Relaxed point defects in Hg4CdS5 (P3m1)

Each is one defect in a periodic cell, named by the atoms that it adds and removes. Nearby atoms may have rearranged, and its site needn't be the most stable one. Unless it was free, the lattice is the bulk crystal's, which may come from another functional.

One interstitial S atom (Cd18Hg72S91, charge -2), loosely relaxed in r2SCAN+rVV10:
181
Lattice="12.496 0 0 6.248 10.8219 0 0 0 33.9456" pbc="T T T"
Hg 8.402 0.078 0.016
Hg 4.257 7.261 0.032
Hg 12.536 7.255 0.06
S 4.206 2.431 0.844
S 12.505 2.434 0.854
S 8.363 2.451 0.893
S 6.299 6.028 0.895
S 10.426 6.026 0.898
S 14.617 6.035 0.867
S 8.354 9.62 0.854
S 16.69 9.648 0.875
S 12.533 9.654 0.871
Cd 4.138 2.383 3.368
Cd 8.296 2.392 3.415
Cd 12.452 2.384 3.377
Cd 6.225 5.98 3.416
Cd 10.369 5.982 3.419
Cd 14.548 5.984 3.389
Cd 8.295 9.583 3.377
Cd 12.464 9.598 3.393
Cd 16.627 9.595 3.397
S 6.213 3.582 4.219
S 10.39 3.584 4.223
S 14.551 3.58 4.178
S 8.302 7.199 4.224
S 12.469 7.194 4.189
S 16.635 7.193 4.193
S 10.379 10.804 4.177
S 14.551 10.805 4.198
S 18.721 10.805 4.182
Hg 0.047 0.036 6.726
Hg 4.203 0.035 6.722
Hg 8.376 0.037 6.745
Hg 2.127 3.631 6.723
Hg 4.21 7.245 6.74
Hg 12.539 7.246 6.738
Hg 6.289 3.638 6.772
Hg 10.46 3.641 6.775
Hg 8.377 7.25 6.777
S 4.181 2.416 7.598
S 8.355 2.42 7.608
S 12.529 2.418 7.6
S 6.268 6.031 7.605
S 10.443 6.033 7.613
S 14.603 6.021 7.577
S 8.354 9.648 7.6
S 12.514 9.64 7.577
S 16.691 9.638 7.582
Cd 4.133 2.379 10.142
Cd 12.482 2.383 10.143
Cd 14.556 5.981 10.116
Cd 8.31 9.61 10.143
Cd 12.464 9.606 10.115
Cd 16.647 9.606 10.121
Cd 8.312 2.386 10.158
Cd 6.224 5.996 10.154
Cd 10.396 5.996 10.163
S 6.222 3.588 10.899
S 10.405 3.588 10.91
S 14.562 3.596 10.933
S 8.312 7.209 10.906
S 12.496 7.21 10.899
S 16.631 7.206 10.896
S 10.4 10.805 10.934
S 14.56 10.794 10.896
S 18.724 10.806 10.929
Hg 4.221 0.043 13.513
Hg 0.062 0.052 13.505
Hg 2.137 3.647 13.511
Hg 6.26 3.625 13.483
Hg 10.511 3.621 13.499
Hg 8.381 7.31 13.492
Hg 12.612 7.293 13.467
Hg 16.676 7.281 13.463
Hg 14.637 10.812 13.464
S 8.364 2.413 14.201
S 6.269 6.047 14.203
S 10.477 6.058 14.173
S 4.192 2.427 14.343
S 12.549 2.426 14.349
S 16.702 9.647 14.341
S 8.368 9.667 14.342
S 14.622 6.039 14.356
S 12.537 9.653 14.358
Hg 10.489 6.046 16.732
Hg 8.24 2.222 16.754
Hg 6.054 6.013 16.759
Hg 14.515 5.958 16.945
Hg 12.424 9.573 16.948
Hg 16.615 9.581 16.927
Hg 4.067 2.339 16.967
Hg 12.486 2.34 16.984
Hg 8.279 9.63 16.973
S 10.319 3.606 17.423
S 8.29 7.126 17.427
S 6.242 3.599 17.5
S 14.542 3.588 17.767
S 12.465 7.189 17.788
S 16.609 7.197 17.778
S 10.383 10.791 17.766
S 14.544 10.777 17.773
S 18.695 10.785 17.762
Hg 10.341 3.733 19.922
Hg 8.41 7.104 19.926
Hg 6.32 3.667 20.027
Hg 8.413 0.069 20.404
Hg 0.254 0.15 20.437
Hg 12.538 7.244 20.44
Hg 4.263 7.263 20.411
Hg 4.007 0.11 20.465
Hg 2.089 3.419 20.466
S 12.287 2.55 20.924
S 8.356 9.376 20.935
S 4.347 2.515 21.003
S 8.351 2.496 21.062
S 6.341 5.998 21.065
S 10.404 6.004 21.074
S 14.629 5.981 21.097
S 12.496 9.679 21.096
S 16.737 9.668 21.139
S 2.045 1.199 22.744
Hg 8.284 2.336 23.614
Hg 14.509 5.827 23.596
Hg 6.186 5.996 23.626
Hg 12.349 9.603 23.604
Hg 10.324 5.954 23.662
Hg 16.532 9.534 23.661
Hg 12.548 2.257 23.829
Hg 8.241 9.75 23.82
Hg 4.012 2.312 23.937
S 10.443 3.523 24.459
S 6.163 3.554 24.468
S 16.6 7.134 24.52
S 12.458 7.171 24.468
S 8.284 7.282 24.454
S 14.492 10.8 24.526
S 14.505 3.771 24.939
S 18.455 10.636 24.858
S 10.535 10.661 24.9
Hg 8.472 0.036 27.036
Hg 10.592 3.628 26.987
Hg 6.298 3.653 27.003
Hg 12.583 7.287 26.959
Hg 4.261 7.36 27.018
Hg 8.421 7.379 26.983
Hg 0.155 0.125 27.275
Hg 4.437 0.089 27.367
Hg 2.288 3.887 27.404
S 8.403 2.459 27.885
S 10.453 6.047 27.862
S 6.317 6.066 27.882
S 4.274 2.489 28.136
S 12.597 2.522 28.075
S 14.638 6.276 28.139
S 12.698 9.582 28.108
S 8.453 9.666 28.064
S 16.727 9.675 28.068
Hg 8.223 2.323 30.379
Hg 6.138 5.936 30.375
Hg 10.305 5.931 30.353
Hg 16.455 9.475 30.547
Hg 12.317 2.302 30.574
Hg 8.179 9.495 30.567
Hg 12.431 9.495 30.617
Hg 4.096 2.339 30.685
Hg 14.456 5.983 30.652
S 8.253 0.005 31.44
S 6.229 3.588 31.394
S 10.295 3.59 31.385
S 14.481 3.553 31.414
S 8.265 7.106 31.381
S 10.336 10.738 31.414
S 18.632 10.741 31.416
S 4.146 7.126 31.453
S 12.354 7.124 31.476
Hg 0.066 0.05 33.927
Hg 4.217 0.036 33.933
Hg 2.135 3.649 33.933
Hg 6.326 3.667 33.911
Hg 10.459 3.668 33.899
Hg 8.397 7.24 33.893

One interstitial S atom (Cd18Hg72S91, charge -1, atomic moments summing to 0.7 μB), loosely relaxed in r2SCAN+rVV10:
181
Lattice="12.496 0 0 6.248 10.8219 0 0 0 33.9456" pbc="T T T"
Hg 8.391 0.062 0.007
Hg 4.239 7.258 0.02
Hg 12.536 7.253 0.027
S 4.201 2.429 0.838
S 12.51 2.43 0.845
S 8.355 9.626 0.845
S 8.362 2.44 0.867
S 6.291 6.033 0.868
S 10.428 6.028 0.867
S 14.61 6.036 0.851
S 12.529 9.647 0.856
S 16.691 9.647 0.854
Cd 4.133 2.378 3.371
Cd 8.293 2.383 3.399
Cd 12.451 2.379 3.378
Cd 6.217 5.981 3.4
Cd 10.367 5.979 3.398
Cd 14.542 5.983 3.384
Cd 8.291 9.583 3.378
Cd 12.459 9.593 3.388
Cd 16.622 9.592 3.386
S 6.213 3.582 4.197
S 10.384 3.583 4.203
S 14.547 3.58 4.173
S 8.299 7.194 4.205
S 12.463 7.19 4.181
S 16.631 7.191 4.183
S 10.378 10.8 4.175
S 14.548 10.801 4.187
S 18.714 10.8 4.178
Hg 0.051 0.039 6.724
Hg 4.211 0.04 6.722
Hg 8.382 0.039 6.735
Hg 2.132 3.641 6.72
Hg 6.298 3.645 6.748
Hg 4.215 7.252 6.731
Hg 12.543 7.251 6.728
Hg 10.465 3.647 6.753
Hg 8.383 7.253 6.756
S 4.189 2.423 7.592
S 8.358 2.424 7.6
S 12.529 2.422 7.596
S 6.272 6.034 7.599
S 10.445 6.034 7.608
S 14.605 6.029 7.581
S 8.358 9.647 7.597
S 12.52 9.641 7.581
S 16.692 9.64 7.587
Cd 4.129 2.376 10.129
Cd 8.302 2.379 10.14
Cd 12.47 2.377 10.134
Cd 6.216 5.988 10.139
Cd 14.547 5.981 10.116
Cd 8.3 9.599 10.135
Cd 12.461 9.598 10.115
Cd 16.634 9.597 10.123
Cd 10.386 5.989 10.15
S 6.218 3.584 10.912
S 10.393 3.583 10.92
S 14.555 3.589 10.932
S 8.304 7.198 10.92
S 12.482 7.201 10.916
S 16.628 7.196 10.912
S 10.391 10.8 10.931
S 14.552 10.794 10.913
S 18.717 10.8 10.933
Hg 8.394 0.024 13.469
Hg 0.069 0.058 13.494
Hg 4.237 0.051 13.491
Hg 6.289 3.645 13.475
Hg 10.508 3.641 13.485
Hg 2.151 3.659 13.492
Hg 4.203 7.279 13.467
Hg 8.391 7.3 13.485
Hg 12.606 7.289 13.47
S 10.476 6.059 14.231
S 4.204 2.434 14.346
S 8.373 2.429 14.256
S 12.552 2.437 14.348
S 6.279 6.049 14.256
S 8.377 9.668 14.34
S 16.704 9.653 14.336
S 14.626 6.042 14.36
S 12.541 9.656 14.359
Hg 8.226 2.273 16.798
Hg 6.086 5.962 16.798
Hg 10.433 5.996 16.779
Hg 4.056 2.325 16.923
Hg 12.463 2.337 16.941
Hg 14.502 5.932 16.928
Hg 8.271 9.589 16.931
Hg 12.405 9.563 16.928
Hg 16.576 9.554 16.899
S 10.324 3.584 17.538
S 8.278 7.117 17.521
S 6.212 3.574 17.617
S 18.683 10.768 17.723
S 14.535 3.565 17.79
S 12.458 7.178 17.773
S 16.602 7.176 17.763
S 10.363 10.782 17.782
S 14.527 10.776 17.757
Hg 8.403 7.117 20.029
Hg 6.378 3.683 20.144
Hg 10.355 3.708 20.051
Hg 8.4 0.039 20.34
Hg 0.172 0.079 20.322
Hg 4.239 7.256 20.349
Hg 4.059 0.081 20.419
Hg 2.109 3.483 20.432
Hg 12.555 7.249 20.373
S 12.321 2.49 20.975
S 8.336 9.402 20.984
S 8.368 2.446 21.114
S 4.365 2.506 21.085
S 6.312 6.02 21.109
S 10.428 6.01 21.101
S 14.621 5.983 21.122
S 12.495 9.666 21.114
S 16.719 9.652 21.139
S 2.05 1.238 22.701
Hg 14.509 5.946 23.646
Hg 12.425 9.569 23.641
Hg 8.287 2.337 23.663
Hg 6.194 6.003 23.66
Hg 10.306 5.953 23.658
Hg 16.521 9.531 23.664
Hg 12.499 2.29 23.8
Hg 4.076 2.372 23.845
Hg 8.217 9.713 23.768
S 6.201 3.58 24.517
S 10.431 3.55 24.502
S 12.435 7.174 24.517
S 8.295 7.277 24.492
S 16.619 7.161 24.555
S 14.511 10.799 24.563
S 14.572 3.76 24.833
S 10.528 10.747 24.765
S 18.485 10.679 24.774
Hg 10.554 3.645 27.049
Hg 8.414 7.341 27.034
Hg 12.572 7.275 27.035
Hg 8.447 0.039 27.095
Hg 6.317 3.663 27.067
Hg 4.252 7.327 27.079
Hg 0.122 0.104 27.235
Hg 4.364 0.106 27.264
Hg 2.271 3.81 27.322
S 8.401 2.454 27.92
S 10.449 6.049 27.907
S 6.316 6.066 27.918
S 12.593 2.504 28.033
S 8.437 9.673 28.018
S 16.724 9.67 28.048
S 4.271 2.479 28.111
S 14.634 6.202 28.094
S 12.63 9.614 28.053
Hg 8.238 2.336 30.441
Hg 6.156 5.945 30.438
Hg 10.317 5.941 30.426
Hg 8.218 9.532 30.541
Hg 12.368 2.326 30.552
Hg 14.479 5.982 30.622
Hg 12.433 9.527 30.579
Hg 16.516 9.517 30.556
Hg 4.098 2.343 30.662
S 6.227 3.588 31.392
S 10.326 3.582 31.378
S 14.5 3.566 31.403
S 4.141 7.149 31.427
S 8.273 7.143 31.372
S 12.388 7.151 31.434
S 10.352 10.752 31.403
S 14.514 10.815 31.416
S 18.666 10.765 31.396
Hg 0.063 0.046 33.927
Hg 4.216 0.035 33.938
Hg 2.132 3.647 33.939
Hg 6.317 3.66 33.926
Hg 10.461 3.659 33.908
Hg 8.39 7.247 33.9

One interstitial Hg atom (Cd18Hg73S90, charge +2), loosely relaxed in r2SCAN+rVV10:
181
Lattice="12.496 0 0 6.248 10.8219 0 0 0 33.9456" pbc="T T T"
Hg 0.064 0.044 0.011
Hg 4.228 0.039 0.014
Hg 8.403 0.038 0.004
Hg 10.476 3.644 0.009
Hg 2.138 3.653 0.012
Hg 4.226 7.271 0.008
Hg 8.389 7.264 0.009
Hg 12.559 7.26 0.047
Hg 6.314 3.654 0.062
S 4.197 2.428 0.838
S 8.376 2.421 0.846
S 12.535 2.43 0.842
S 10.444 6.032 0.835
S 14.626 6.038 0.843
S 6.283 6.05 0.846
S 8.369 9.647 0.842
S 16.707 9.65 0.849
S 12.54 9.655 0.844
Cd 4.135 2.384 3.378
Cd 8.313 2.377 3.386
Cd 12.471 2.387 3.381
Cd 6.224 6 3.386
Cd 10.382 5.987 3.375
Cd 14.561 5.993 3.384
Cd 8.307 9.599 3.382
Cd 12.473 9.606 3.385
Cd 16.637 9.6 3.389
S 6.229 3.591 4.151
S 10.396 3.591 4.172
S 14.558 3.592 4.17
S 8.314 7.201 4.172
S 12.474 7.197 4.151
S 16.643 7.201 4.178
S 10.392 10.807 4.17
S 14.561 10.803 4.181
S 18.727 10.808 4.17
Hg 8.397 0.047 6.726
Hg 0.065 0.052 6.707
Hg 4.219 0.052 6.712
Hg 2.142 3.651 6.711
Hg 6.308 3.656 6.686
Hg 10.485 3.659 6.712
Hg 4.225 7.27 6.721
Hg 8.4 7.268 6.712
Hg 12.552 7.262 6.685
S 4.207 2.44 7.571
S 8.368 2.444 7.558
S 12.535 2.433 7.586
S 6.291 6.04 7.557
S 10.455 6.045 7.577
S 14.609 6.044 7.558
S 12.529 9.645 7.558
S 8.366 9.652 7.584
S 16.707 9.655 7.585
Cd 4.129 2.383 10.088
Cd 8.282 2.397 10.072
Cd 12.455 2.364 10.105
Cd 6.217 5.97 10.071
Cd 10.378 5.989 10.095
Cd 14.519 5.978 10.072
Cd 8.279 9.6 10.103
Cd 12.442 9.583 10.072
Cd 16.635 9.6 10.107
S 6.212 3.586 10.92
S 10.376 3.584 10.901
S 14.545 3.584 10.904
S 8.293 7.191 10.9
S 12.463 7.195 10.921
S 16.624 7.177 10.853
S 10.379 10.803 10.901
S 14.531 10.807 10.853
S 18.712 10.8 10.955
Hg 4.241 0.061 13.416
Hg 8.318 0.11 13.36
Hg 2.155 3.678 13.42
Hg 6.322 3.677 13.444
Hg 10.485 3.684 13.415
Hg 4.232 7.191 13.361
Hg 8.408 7.278 13.413
Hg 12.567 7.279 13.443
Hg 0.103 0.083 13.491
S 16.655 9.638 14.137
S 4.207 2.446 14.318
S 8.379 2.45 14.328
S 12.538 2.473 14.325
S 6.292 6.063 14.329
S 10.452 6.056 14.332
S 14.62 6.053 14.342
S 8.395 9.651 14.328
S 12.535 9.662 14.34
Hg 16.272 9.373 16.53
Hg 4.099 2.348 16.822
Hg 8.173 2.291 16.824
Hg 6.083 5.911 16.826
Hg 10.314 5.936 16.843
Hg 12.404 2.535 16.852
Hg 14.486 5.918 16.857
Hg 8.413 9.45 16.851
Hg 12.383 9.564 16.856
S 18.686 10.78 17.235
S 10.295 3.552 17.746
S 8.232 7.124 17.745
S 12.424 7.164 17.713
S 2.052 3.555 17.781
S 6.184 3.562 17.777
S 16.582 7.191 17.775
S 10.362 10.807 17.783
S 14.527 10.753 17.771
Hg 17.788 10.273 19.356
Hg 10.299 3.681 20.248
Hg 8.319 7.108 20.25
Hg 12.487 7.225 20.219
Hg 4.391 0.049 20.287
Hg 8.279 0.016 20.333
Hg 6.294 3.649 20.317
Hg 2.218 3.793 20.282
Hg 16.632 7.184 20.34
S 4.169 2.418 21.162
S 8.327 2.392 21.195
S 6.224 6.03 21.197
S 10.418 6.029 21.204
S 14.539 6.096 21.236
S 12.545 9.558 21.235
Hg 1.018 0.604 21.301
S 12.505 2.721 21.347
S 8.604 9.488 21.345
S 16.634 9.616 21.293
Hg 4.107 2.359 23.713
Hg 8.256 2.332 23.763
Hg 6.151 5.954 23.765
Hg 10.347 5.96 23.764
Hg 14.507 5.999 23.804
Hg 12.491 9.547 23.808
Hg 12.442 2.602 24.047
Hg 8.523 9.443 24.042
Hg 16.806 9.671 24.125
S 0.171 0.075 24.551
S 6.21 3.569 24.579
S 12.433 7.17 24.626
S 16.629 7.22 24.592
S 14.601 10.778 24.592
S 4.247 0.027 24.674
S 2.147 3.634 24.677
S 10.285 3.605 24.688
S 8.267 7.084 24.687
Hg 6.328 3.662 27.137
Hg 0.148 0.089 27.17
Hg 8.438 0.07 27.191
Hg 4.264 7.276 27.194
Hg 12.571 7.271 27.198
Hg 4.308 0.079 27.281
Hg 2.208 3.698 27.284
Hg 10.461 3.681 27.291
Hg 8.412 7.232 27.293
S 8.364 2.442 28.021
S 12.568 2.468 27.991
S 6.293 6.029 28.02
S 14.649 6.095 28.024
S 8.426 9.657 27.991
S 12.607 9.65 28.024
S 16.774 9.684 27.962
S 4.251 2.461 28.055
S 10.496 6.064 28.066
Hg 16.628 9.576 30.535
Hg 8.246 2.344 30.599
Hg 12.442 2.347 30.567
Hg 4.112 2.355 30.638
Hg 6.169 5.943 30.597
Hg 14.518 5.976 30.603
Hg 8.277 9.572 30.567
Hg 12.455 9.557 30.604
Hg 10.346 5.953 30.655
S 10.375 3.55 31.391
S 6.215 3.574 31.434
S 14.536 3.582 31.393
S 8.276 7.187 31.391
S 12.457 7.177 31.423
S 16.625 7.201 31.391
S 10.387 10.777 31.394
S 14.567 10.775 31.388
S 18.719 10.789 31.391

One interstitial Cd atom (Cd19Hg72S90, charge +2), loosely relaxed in r2SCAN+rVV10:
181
Lattice="12.496 0 0 6.248 10.8219 0 0 0 33.9456" pbc="T T T"
Hg 4.186 0.036 0.013
Hg 2.124 3.617 0.022
Hg 6.299 3.644 0.02
Hg 12.516 7.234 0.046
Hg 8.346 0.045 0.109
Hg 4.204 7.217 0.118
S 4.204 2.426 0.823
S 12.524 2.398 0.82
S 8.375 2.45 0.833
S 6.306 6.031 0.834
S 10.413 6.014 0.818
S 14.581 6.007 0.839
S 8.337 9.646 0.818
S 12.491 9.631 0.836
S 16.692 9.642 0.816
Cd 4.148 2.392 3.379
Cd 8.315 2.4 3.386
Cd 12.473 2.383 3.376
Cd 6.238 5.998 3.388
Cd 10.385 5.993 3.374
Cd 14.553 5.99 3.395
Cd 8.303 9.606 3.375
Cd 12.466 9.606 3.392
Cd 16.644 9.608 3.373
S 16.645 7.203 4.146
S 14.561 10.813 4.147
S 6.232 3.597 4.16
S 10.405 3.597 4.163
S 14.56 3.587 4.157
S 8.319 7.21 4.163
S 12.472 7.201 4.154
S 10.388 10.814 4.157
S 18.726 10.809 4.164
Hg 0.041 0.034 6.721
Hg 4.202 0.036 6.714
Hg 8.37 0.036 6.705
Hg 2.124 3.637 6.715
Hg 6.292 3.645 6.717
Hg 10.457 3.642 6.719
Hg 4.205 7.25 6.704
Hg 12.531 7.246 6.71
Hg 8.376 7.252 6.72
S 4.191 2.426 7.564
S 8.354 2.424 7.563
S 12.52 2.424 7.569
S 6.269 6.036 7.561
S 10.435 6.03 7.572
S 14.6 6.031 7.553
S 8.353 9.641 7.57
S 12.518 9.639 7.554
S 16.68 9.639 7.557
Cd 4.134 2.384 10.097
Cd 8.295 2.387 10.097
Cd 12.459 2.382 10.103
Cd 6.217 5.989 10.095
Cd 10.376 5.987 10.107
Cd 14.541 5.989 10.086
Cd 8.295 9.598 10.104
Cd 12.458 9.597 10.088
Cd 16.625 9.598 10.09
S 6.22 3.592 10.91
S 10.383 3.588 10.913
S 14.551 3.591 10.902
S 8.3 7.198 10.91
S 12.469 7.198 10.901
S 16.63 7.196 10.893
S 10.386 10.806 10.905
S 14.547 10.804 10.895
S 18.711 10.802 10.909
Hg 0.087 0.075 13.444
Hg 4.262 0.074 13.438
Hg 8.421 0.067 13.424
Hg 2.181 3.686 13.432
Hg 6.342 3.682 13.446
Hg 10.503 3.675 13.449
Hg 4.251 7.29 13.42
Hg 8.419 7.287 13.446
Hg 12.591 7.286 13.433
S 8.391 2.445 14.319
S 4.227 2.456 14.326
S 12.564 2.458 14.318
S 6.301 6.068 14.317
S 10.478 6.064 14.316
S 14.641 6.064 14.331
S 8.393 9.674 14.316
S 12.559 9.667 14.325
S 16.717 9.666 14.323
Hg 4.037 2.321 16.843
Hg 8.206 2.303 16.834
Hg 12.361 2.305 16.831
Hg 6.114 5.939 16.831
Hg 10.314 5.939 16.833
Hg 14.445 5.916 16.843
Hg 8.205 9.534 16.831
Hg 12.37 9.524 16.836
Hg 16.479 9.498 16.829
S 14.482 3.54 17.742
S 6.169 3.557 17.709
S 10.328 3.554 17.709
S 8.252 7.156 17.707
S 18.632 10.742 17.694
S 10.327 10.762 17.732
S 16.568 7.145 17.766
S 12.422 7.163 17.765
S 14.483 10.763 17.767
Hg 0.136 0.11 20.168
Hg 4.342 0.083 20.226
Hg 2.255 3.746 20.23
Hg 6.43 3.723 20.203
Hg 10.53 3.698 20.206
Hg 8.448 7.289 20.208
Hg 8.459 0.056 20.274
Hg 4.268 7.335 20.269
Hg 12.619 7.304 20.275
S 4.277 2.47 21.087
S 8.421 2.454 21.143
S 12.591 2.464 21.108
S 6.321 6.079 21.14
S 10.477 6.061 21.136
S 8.409 9.689 21.094
S 14.65 6.064 21.21
S 12.563 9.67 21.213
S 16.767 9.696 21.206
Hg 12.087 2.147 23.493
Hg 8.004 9.371 23.498
Hg 4.231 2.438 23.563
Hg 8.206 2.391 23.644
Hg 6.211 5.902 23.639
Hg 10.243 5.883 23.622
Hg 14.392 5.947 23.721
Hg 16.345 9.406 23.664
Hg 12.348 9.488 23.728
S 3.99 0.04 24.599
S 2.035 3.432 24.599
S 10.339 3.55 24.606
S 4.098 7.078 24.562
S 12.359 7.132 24.608
S 8.272 7.158 24.612
S 14.447 10.805 24.556
S 6.223 3.588 24.656
S 18.648 10.735 24.682
Cd 1.87 1.084 25.891
Hg 4.643 0.132 27.103
Hg 8.335 0.137 27.065
Hg 10.715 3.609 27.142
Hg 2.507 4.008 27.052
Hg 4.312 7.179 27.069
Hg 12.445 7.186 27.15
Hg 6.506 3.738 27.219
Hg 8.466 7.469 27.154
Hg 18.364 10.682 27.668
S 12.756 2.33 27.881
S 8.359 9.874 27.879
S 8.514 2.44 28.001
S 4.32 2.491 27.965
S 10.378 5.99 27.982
S 6.371 6.126 28.003
S 14.594 6.157 28.074
S 16.39 9.461 28.143
S 12.611 9.558 28.073
Hg 12.489 2.378 30.501
Hg 8.304 9.607 30.489
Hg 4.187 2.402 30.556
Hg 8.303 2.355 30.563
Hg 6.202 5.997 30.564
Hg 10.347 5.959 30.566
Hg 14.514 5.943 30.677
Hg 12.418 9.573 30.685
Hg 16.53 9.526 30.823
S 10.432 3.563 31.344
S 8.311 7.24 31.34
S 18.693 10.786 31.306
S 4.113 0.014 31.371
S 2.083 3.54 31.379
S 6.265 3.607 31.379
S 12.444 7.171 31.407
S 8.251 0.006 31.459
S 4.139 7.124 31.465
Hg 0.041 0.029 33.888
Hg 10.488 3.632 33.924
Hg 8.383 7.272 33.919

S in place of one Hg atom (Cd18Hg71S91, charge +2), loosely relaxed in r2SCAN+rVV10:
180
Lattice="12.496 0 0 6.248 10.8219 0 0 0 33.9456" pbc="T T T"
S 4.188 2.422 0.82
S 8.351 2.419 0.825
S 12.515 2.422 0.819
S 6.268 6.027 0.826
S 10.433 6.025 0.823
S 14.598 6.029 0.817
S 8.347 9.635 0.824
S 12.517 9.633 0.83
S 16.681 9.637 0.827
Cd 12.447 2.369 3.349
Cd 14.532 5.977 3.349
Cd 4.12 2.372 3.353
Cd 8.284 2.368 3.357
Cd 6.205 5.978 3.359
Cd 10.362 5.975 3.354
Cd 8.28 9.582 3.355
Cd 12.452 9.586 3.365
Cd 16.612 9.588 3.36
S 6.208 3.576 4.165
S 10.374 3.574 4.169
S 14.535 3.576 4.159
S 8.292 7.185 4.174
S 12.453 7.18 4.158
S 16.619 7.185 4.161
S 10.368 10.792 4.157
S 14.539 10.793 4.176
S 18.703 10.794 4.171
Hg 0.041 0.044 6.697
Hg 4.189 0.035 6.686
Hg 8.379 0.041 6.711
Hg 2.12 3.641 6.684
Hg 6.304 3.642 6.695
Hg 10.462 3.636 6.694
Hg 12.526 7.233 6.687
Hg 4.208 7.258 6.689
Hg 8.382 7.253 6.708
S 12.504 9.63 7.542
S 4.181 2.423 7.562
S 8.357 2.426 7.602
S 12.517 2.424 7.618
S 6.264 6.031 7.569
S 10.429 6.015 7.602
S 14.594 6.026 7.565
S 8.338 9.64 7.597
S 16.686 9.638 7.593
Cd 12.421 9.57 10.043
Cd 4.101 2.374 10.068
Cd 8.292 2.383 10.117
Cd 12.429 2.367 10.123
Cd 10.356 5.947 10.114
Cd 6.192 5.97 10.079
Cd 14.525 5.957 10.071
Cd 8.257 9.591 10.109
Cd 16.62 9.579 10.106
S 6.189 3.572 10.906
S 8.28 7.18 10.908
S 12.45 7.174 10.894
S 16.607 7.169 10.905
S 10.361 10.794 10.897
S 14.512 10.777 10.861
S 10.382 3.563 11.021
S 14.524 3.567 10.981
S 18.689 10.807 10.992
Hg 4.216 0.013 13.397
Hg 6.201 3.62 13.428
Hg 2.45 3.825 13.424
Hg 8.332 7.224 13.425
Hg 16.635 7.189 13.428
Hg 12.505 7.272 13.392
Hg 14.463 10.764 13.364
Hg 10.297 3.589 13.547
Hg 18.667 10.693 13.508
S 8.229 2.329 14.288
S 6.23 6.012 14.305
S 10.407 5.989 14.324
S 8.314 9.632 14.319
S 16.538 9.581 14.3
S 4.172 2.349 14.415
S 14.518 6.054 14.405
S 12.433 9.589 14.419
S 12.271 2.247 14.736
Hg 8.152 2.14 16.782
Hg 6.184 5.96 16.824
Hg 10.405 6.286 16.808
Hg 8.481 9.557 16.817
Hg 16.376 9.55 16.802
S 12.196 2.225 16.863
Hg 4.217 2.541 17.006
Hg 14.717 5.912 16.977
Hg 12.333 9.499 16.993
S 12.234 0.25 17.522
S 10.522 3.189 17.516
S 4.119 0.071 17.778
S 2.165 3.614 17.84
S 6.383 3.628 17.788
S 12.548 7.103 17.785
S 8.272 7.216 17.774
S 4.235 7.268 17.787
S 14.431 10.714 17.855
Hg 4.249 0.093 20.348
Hg 2.572 3.913 20.25
Hg 8.373 0.032 20.433
Hg 6.385 3.712 20.36
Hg 4.297 7.303 20.355
Hg 8.414 7.289 20.361
Hg 12.6 7.271 20.351
Hg 12.542 0.216 20.527
Hg 10.597 3.586 20.642
S 12.795 2.594 21.111
S 10.473 6.049 21.104
S 8.361 9.697 21.083
S 16.76 9.71 21.139
S 4.34 2.444 21.238
S 8.442 2.45 21.152
S 6.332 6.078 21.194
S 14.682 6.162 21.246
S 12.524 9.65 21.193
Hg 12.506 2.385 23.699
Hg 10.358 5.973 23.715
Hg 8.273 9.59 23.681
Hg 4.152 2.373 23.818
Hg 8.302 2.361 23.778
Hg 6.205 5.976 23.78
Hg 14.56 5.982 23.829
Hg 12.422 9.561 23.784
Hg 16.631 9.598 23.757
S 12.486 0.004 24.541
S 10.426 3.582 24.53
S 8.321 7.216 24.535
S 14.547 10.787 24.547
S 2.086 3.592 24.593
S 6.259 3.595 24.588
S 12.462 7.173 24.568
S 16.661 7.22 24.582
S 10.367 10.793 24.565
Hg 0.093 0.072 27.13
Hg 4.236 0.052 27.146
Hg 8.408 0.054 27.133
Hg 10.51 3.669 27.119
Hg 8.421 7.284 27.114
Hg 12.567 7.268 27.149
Hg 2.184 3.674 27.176
Hg 6.346 3.671 27.178
Hg 4.257 7.287 27.172
S 4.239 2.439 27.973
S 8.41 2.441 27.96
S 12.562 2.453 27.962
S 10.462 6.048 27.959
S 6.32 6.064 27.967
S 14.64 6.067 27.97
S 8.381 9.658 27.968
S 12.553 9.66 27.96
S 16.728 9.68 27.963
Hg 4.087 2.336 30.543
Hg 8.256 2.336 30.528
Hg 12.418 2.34 30.527
Hg 10.329 5.946 30.526
Hg 6.173 5.952 30.535
Hg 14.502 5.954 30.539
Hg 8.249 9.554 30.537
Hg 12.417 9.555 30.527
Hg 16.582 9.56 30.53
S 6.2 3.563 31.359
S 10.362 3.562 31.36
S 14.526 3.565 31.36
S 8.28 7.171 31.368
S 12.438 7.17 31.36
S 16.612 7.175 31.364
S 10.36 10.773 31.368
S 14.523 10.775 31.365
S 18.69 10.78 31.365
Hg 0.042 0.035 33.919
Hg 4.212 0.033 33.925
Hg 8.373 0.032 33.921
Hg 2.128 3.641 33.915
Hg 6.298 3.643 33.913
Hg 10.454 3.641 33.913
Hg 8.375 7.248 33.924
Hg 4.212 7.252 33.92
Hg 12.538 7.252 33.913
